Relaxed structures: RbSr2TaO5

Films of RbSr2TaO5 with (010) faces were cut to different thicknesses. Each has the bulk's composition, and bare surfaces. Indices refer to the conventional cell of the ordered crystal (Immm). The in-plane lattice was held at the bulk's, and all atoms relaxed.

RbSr2TaO5 (Immm), relaxed in r2SCAN+D3(BJ)-ATM:
{"group": "Immm", "cell": {"a": 4.008, "b": 6.264, "c": 11.439}, "sites": [["O", "2d", 0, 0.5, 0], ["O", "8l", 0, 0.2146, 0.371], ["Rb", "2a", 0, 0, 0], ["Sr", "4j", 0, 0.5, 0.2243], ["Ta", "2c", 0, 0, 0.5]]}

The (010) surface of RbSr2TaO5 (Immm), 6.2 Å film, relaxed in HSE06:
18
Lattice="11.4347 0 0 0 4.0204 0 0 0 18.8048" pbc="T T F"
O 1.536 2.01 6.917
O 9.898 2.01 6.917
Sr 2.435 0 7.839
Sr 8.999 0 7.839
Rb 5.717 2.01 7.866
O 0 0 8.148
Ta 0 2.01 8.056
O 4.33 0 9.222
O 7.104 0 9.222
O 1.387 2.01 9.583
O 10.048 2.01 9.583
Ta 5.717 0 10.748
O 5.717 2.01 10.656
Rb 0 0 10.938
Sr 3.282 2.01 10.965
Sr 8.153 2.01 10.965
O 4.181 0 11.888
O 7.254 0 11.888

The (010) surface of RbSr2TaO5 (Immm), 6.2 Å film, relaxed in PBEsol:
18
Lattice="11.4064 0 0 0 4.0043 0 0 0 18.8048" pbc="T T F"
O 1.551 2.002 6.895
O 9.855 2.002 6.895
Sr 2.431 0 7.852
Sr 8.975 0 7.852
Rb 5.703 2.002 7.918
Ta 0 2.002 8.02
O 0 0 8.124
O 4.313 0 9.246
O 7.093 0 9.246
O 1.39 2.002 9.559
O 10.016 2.002 9.559
O 5.703 2.002 10.681
Ta 5.703 0 10.785
Rb 0 0 10.887
Sr 3.272 2.002 10.953
Sr 8.134 2.002 10.953
O 4.152 0 11.91
O 7.255 0 11.91

The (010) surface of RbSr2TaO5 (Immm), 6.2 Å film, relaxed in r2SCAN:
18
Lattice="11.46 0 0 0 4.0174 0 0 0 18.8048" pbc="T T F"
O 1.545 2.009 6.876
O 9.915 2.009 6.876
Sr 2.446 0 7.844
Sr 9.014 0 7.844
Rb 5.73 2.009 7.9
Ta 0 2.009 8.005
O 0 0 8.116
O 4.333 0 9.26
O 7.127 0 9.26
O 1.397 2.009 9.544
O 10.063 2.009 9.544
O 5.73 2.009 10.689
Ta 5.73 0 10.8
Rb 0 0 10.905
Sr 3.284 2.009 10.96
Sr 8.176 2.009 10.96
O 4.185 0 11.929
O 7.275 0 11.929

The (010) surface of RbSr2TaO5 (Immm), 6.2 Å film, relaxed in r2SCAN+D3(BJ)-ATM:
18
Lattice="11.4394 0 0 0 4.0082 0 0 0 18.8048" pbc="T T F"
O 1.547 2.004 6.869
O 9.892 2.004 6.869
Sr 2.447 0 7.845
Sr 8.993 0 7.845
Rb 5.72 2.004 7.907
Ta 0 2.004 7.995
O 0 0 8.11
O 4.323 0 9.268
O 7.116 0 9.268
O 1.396 2.004 9.536
O 10.043 2.004 9.536
O 5.72 2.004 10.695
Ta 5.72 0 10.809
Rb 0 0 10.898
Sr 3.273 2.004 10.96
Sr 8.167 2.004 10.96
O 4.172 0 11.935
O 7.267 0 11.935

The (010) surface of RbSr2TaO5 (Immm), 9.4 Å film, relaxed in HSE06:
27
Lattice="11.4347 0 0 0 4.0204 0 0 0 21.9241" pbc="T T F"
O 1.563 2.01 6.661
O 9.872 2.01 6.661
Sr 2.401 0 7.814
Sr 9.034 0 7.814
Ta 0 2.01 7.752
O 0 0 7.883
Rb 5.717 2.01 8.133
O 1.474 2.01 9.238
O 9.961 2.01 9.238
O 4.295 0 9.566
O 7.14 0 9.566
Rb 0 0 10.962
Ta 5.717 0 10.962
Sr 3.049 2.01 10.962
O 5.717 2.01 10.962
Sr 8.385 2.01 10.962
O 4.295 0 12.358
O 7.14 0 12.358
O 1.474 2.01 12.686
O 9.961 2.01 12.686
Rb 5.717 2.01 13.792
O 0 0 14.041
Sr 2.401 0 14.111
Sr 9.034 0 14.111
Ta 0 2.01 14.172
O 1.563 2.01 15.263
O 9.872 2.01 15.263

The (010) surface of RbSr2TaO5 (Immm), 9.4 Å film, relaxed in PBEsol:
27
Lattice="11.4064 0 0 0 4.0043 0 0 0 21.9241" pbc="T T F"
O 1.573 2.002 6.679
O 9.833 2.002 6.679
Sr 2.396 0 7.833
Sr 9.011 0 7.833
Ta 0 2.002 7.769
O 0 0 7.905
Rb 5.703 2.002 8.159
O 1.471 2.002 9.261
O 9.935 2.002 9.261
O 4.275 0 9.563
O 7.131 0 9.563
Rb 0 0 10.962
Ta 5.703 0 10.962
Sr 3.053 2.002 10.962
O 5.703 2.002 10.962
Sr 8.354 2.002 10.962
O 4.275 0 12.361
O 7.131 0 12.361
O 1.471 2.002 12.663
O 9.935 2.002 12.663
Rb 5.703 2.002 13.765
O 0 0 14.02
Sr 2.396 0 14.091
Sr 9.011 0 14.091
Ta 0 2.002 14.155
O 1.573 2.002 15.245
O 9.833 2.002 15.245

The (010) surface of RbSr2TaO5 (Immm), 9.4 Å film, relaxed in r2SCAN:
27
Lattice="11.46 0 0 0 4.0174 0 0 0 21.9241" pbc="T T F"
O 1.566 2.009 6.648
O 9.894 2.009 6.648
Ta 0 2.009 7.742
Sr 2.411 0 7.814
Sr 9.049 0 7.814
O 0 0 7.884
Rb 5.73 2.009 8.126
O 1.479 2.009 9.237
O 9.981 2.009 9.237
O 4.302 0 9.563
O 7.158 0 9.563
Rb 0 0 10.962
Ta 5.73 0 10.962
Sr 3.062 2.009 10.962
O 5.73 2.009 10.962
Sr 8.398 2.009 10.962
O 4.302 0 12.362
O 7.158 0 12.362
O 1.479 2.009 12.688
O 9.981 2.009 12.688
Rb 5.73 2.009 13.799
O 0 0 14.04
Sr 2.411 0 14.11
Sr 9.049 0 14.11
Ta 0 2.009 14.182
O 1.566 2.009 15.276
O 9.894 2.009 15.276

The (010) surface of RbSr2TaO5 (Immm), 9.4 Å film, relaxed in r2SCAN+D3(BJ)-ATM:
27
Lattice="11.4394 0 0 0 4.0082 0 0 0 21.9241" pbc="T T F"
O 1.567 2.004 6.654
O 9.872 2.004 6.654
Ta 0 2.004 7.748
Sr 2.412 0 7.821
Sr 9.028 0 7.821
O 0 0 7.893
Rb 5.72 2.004 8.126
O 1.477 2.004 9.242
O 9.963 2.004 9.242
O 4.293 0 9.563
O 7.147 0 9.563
Rb 0 0 10.962
Ta 5.72 0 10.962
Sr 3.056 2.004 10.962
O 5.72 2.004 10.962
Sr 8.384 2.004 10.962
O 4.293 0 12.361
O 7.147 0 12.361
O 1.477 2.004 12.682
O 9.963 2.004 12.682
Rb 5.72 2.004 13.798
O 0 0 14.031
Sr 2.412 0 14.103
Sr 9.028 0 14.103
Ta 0 2.004 14.176
O 1.567 2.004 15.27
O 9.872 2.004 15.27

The (010) surface of RbSr2TaO5 (Immm), 12.5 Å film, relaxed in r2SCAN+D3(BJ)-ATM:
36
Lattice="11.4394 0 0 0 4.0082 0 0 0 25.0435" pbc="T T F"
O 1.566 2.004 6.724
O 9.873 2.004 6.724
Sr 2.426 0 7.829
Sr 9.013 0 7.829
Ta 0 2.004 7.824
O 0 0 7.957
Rb 5.72 2.004 8.035
O 1.446 2.004 9.333
O 9.993 2.004 9.333
O 4.312 0 9.439
O 7.128 0 9.439
Rb 0 0 10.931
Ta 5.72 0 10.896
O 5.72 2.004 10.875
Sr 3.12 2.004 10.958
Sr 8.319 2.004 10.958
O 4.209 0 12.162
O 7.231 0 12.162
O 1.511 2.004 12.882
O 9.928 2.004 12.882
Sr 2.599 0 14.085
Sr 8.84 0 14.085
Ta 0 2.004 14.147
Rb 5.72 2.004 14.113
O 0 0 14.168
O 1.408 2.004 15.604
O 10.032 2.004 15.604
O 4.273 0 15.71
O 7.166 0 15.71
Rb 0 0 17.008
O 5.72 2.004 17.087
Ta 5.72 0 17.22
Sr 3.294 2.004 17.215
Sr 8.146 2.004 17.215
O 4.153 0 18.32
O 7.286 0 18.32
